Relaxed structures: R-3m KHoS2(0001) on Cmcm AgCuS(100)

4 cells of KHoS2(0001) on 1 of AgCuS(100), with [1-100] along [010]; the film is strained by +1.4% and −3.0% in the plane and +0.7% along its normal. The learned potential PET-MAD placed the film on the substrate, for up to three pairs of terminations. DFT then relaxed up to 6 Å on each side of the interface, with the rest of the substrate held and the rest of the film rigid, and the same atoms of each slab alone.

The interface (24 Ag, 24 Cu, 12 Ho, 12 K and 48 S atoms), relaxed in r2SCAN+rVV10:
120
Lattice="6.7183 0 0 0 8.1124 0 0 0 60.48" pbc="T T F"
S 4.562 2.02 7.803
S 2.158 6.076 7.792
Ag 3.376 4.06 8.322
Ag 3.348 8.11 8.343
Cu 0.241 6.07 8.75
Cu 6.482 2.031 8.757
Cu 4.181 2.032 10.005
Cu 2.527 6.076 10
S 1.445 2.051 10.129
S 5.276 6.106 10.119
Ag 6.674 4.052 10.42
Ag 0.055 8.104 10.4
Ag 3.363 4.064 11.947
Ag 3.367 8.111 11.921
Cu 0.342 2.026 12.123
S 4.743 2.031 12.148
S 1.972 6.09 12.145
Cu 6.364 6.094 12.119
Ag 0 0 14.088
S 1.361 2.028 14.088
Cu 3.635 2.028 14.088
Ag 0 4.056 14.088
Cu 3.083 6.084 14.088
S 5.357 6.084 14.088
Ag 3.359 0 16.055
Cu 0.276 2.028 16.055
S 4.72 2.028 16.055
Ag 3.359 4.056 16.055
S 1.998 6.084 16.055
Cu 6.442 6.084 16.055
Ag 0 0 18.022
S 1.361 2.028 18.022
Cu 3.635 2.028 18.022
Ag 0 4.056 18.022
Cu 3.083 6.084 18.022
S 5.357 6.084 18.022
Ag 3.359 0 19.989
Cu 0.276 2.028 19.989
S 4.72 2.028 19.989
Ag 3.359 4.056 19.989
S 1.998 6.084 19.989
Cu 6.442 6.084 19.989
Ag 0 0 21.956
S 1.361 2.028 21.956
Cu 3.635 2.028 21.956
Ag 0 4.056 21.956
Cu 3.083 6.084 21.956
S 5.357 6.084 21.956
Ag 3.359 0 23.923
Cu 0.276 2.028 23.923
S 4.72 2.028 23.923
Ag 3.359 4.056 23.923
S 1.998 6.084 23.923
Cu 6.442 6.084 23.923
S 1.341 1.956 25.837
S 5.369 6.018 25.836
Ag 6.082 0.276 25.992
Cu 3.672 1.889 25.951
Ag 0.641 4.331 25.994
Cu 3.034 5.961 25.957
Ag 4.743 4.111 27.488
Ag 1.947 0.073 27.558
Cu 0.312 2.243 27.845
Cu 6.383 6.299 27.847
S 4.683 1.697 27.941
S 2.008 5.757 27.939
Cu 3.927 6.45 28.625
Cu 2.775 2.396 28.659
S 1.033 2.627 29.899
S 5.646 6.647 29.91
Ag 0.136 0.481 30.859
Ag 6.706 4.708 30.991
K 3.421 0.536 31.211
K 3.311 4.605 31.211
S 0.99 0.511 33.231
S 4.372 2.574 33.242
S 0.988 4.606 33.259
S 4.339 6.618 33.306
Ho 5.437 0.534 34.725
Ho 2.083 2.558 34.706
Ho 5.429 4.598 34.737
Ho 2.078 6.625 34.745
S 3.163 0.551 36.21
S 6.543 2.562 36.209
S 3.155 4.579 36.213
S 6.53 6.626 36.233
K 0.887 0.538 38.375
K 4.247 2.567 38.375
K 0.887 4.595 38.375
K 4.247 6.623 38.375
S 5.382 0.539 40.549
S 2.023 2.567 40.549
S 5.382 4.595 40.549
S 2.023 6.623 40.549
Ho 3.128 0.539 42.038
Ho 6.487 2.567 42.038
Ho 3.128 4.595 42.038
Ho 6.487 6.623 42.038
S 0.873 0.538 43.527
S 4.232 2.566 43.527
S 0.873 4.595 43.527
S 4.232 6.623 43.527
K 5.366 0.538 45.699
K 2.007 2.567 45.699
K 5.366 4.595 45.699
K 2.007 6.623 45.699
S 3.087 0.539 47.843
S 6.47 2.567 47.838
S 3.087 4.595 47.843
S 6.47 6.623 47.838
Ho 4.213 2.564 49.346
Ho 4.213 6.62 49.346
Ho 0.821 0.533 49.364
Ho 0.821 4.589 49.364
S 5.299 0.539 50.848
S 5.299 4.595 50.848
S 1.931 2.565 50.872
S 1.931 6.621 50.872
K 3.034 0.534 52.736
K 3.034 4.59 52.736

The strained slab of R-3m KHoS2(0001) alone (12 Ho, 12 K and 24 S atoms), relaxed in r2SCAN+rVV10:
48
Lattice="6.7183 0 0 0 8.1124 0 0 0 34.56" pbc="T T F"
K 3.224 0.56 6.634
K 3.222 4.615 6.634
S 0.944 0.56 8.474
S 4.32 2.588 8.463
S 0.944 4.616 8.475
S 4.32 6.644 8.463
Ho 5.428 0.559 9.958
Ho 2.027 2.587 9.961
Ho 5.428 4.615 9.959
Ho 2.028 6.643 9.961
S 3.152 0.56 11.445
S 3.152 4.616 11.445
S 6.494 2.588 11.453
S 6.494 6.644 11.453
K 0.867 0.562 13.617
K 4.226 2.59 13.617
K 0.867 4.618 13.617
K 4.226 6.646 13.617
S 5.361 0.562 15.791
S 2.002 2.59 15.791
S 5.361 4.618 15.791
S 2.002 6.646 15.791
Ho 3.108 0.562 17.28
Ho 6.467 2.59 17.28
Ho 3.108 4.618 17.28
Ho 6.467 6.646 17.28
S 0.852 0.561 18.768
S 4.211 2.59 18.768
S 0.852 4.618 18.768
S 4.211 6.646 18.768
K 5.346 0.562 20.941
K 1.986 2.59 20.941
K 5.346 4.618 20.941
K 1.986 6.646 20.941
S 3.066 0.562 23.085
S 6.449 2.59 23.08
S 3.066 4.618 23.085
S 6.449 6.646 23.08
Ho 0.8 0.556 24.605
Ho 4.192 2.587 24.587
Ho 0.8 4.613 24.605
Ho 4.192 6.643 24.587
S 5.278 0.562 26.09
S 1.911 2.588 26.114
S 5.278 4.618 26.09
S 1.911 6.645 26.114
K 3.013 0.557 27.978
K 3.013 4.614 27.978
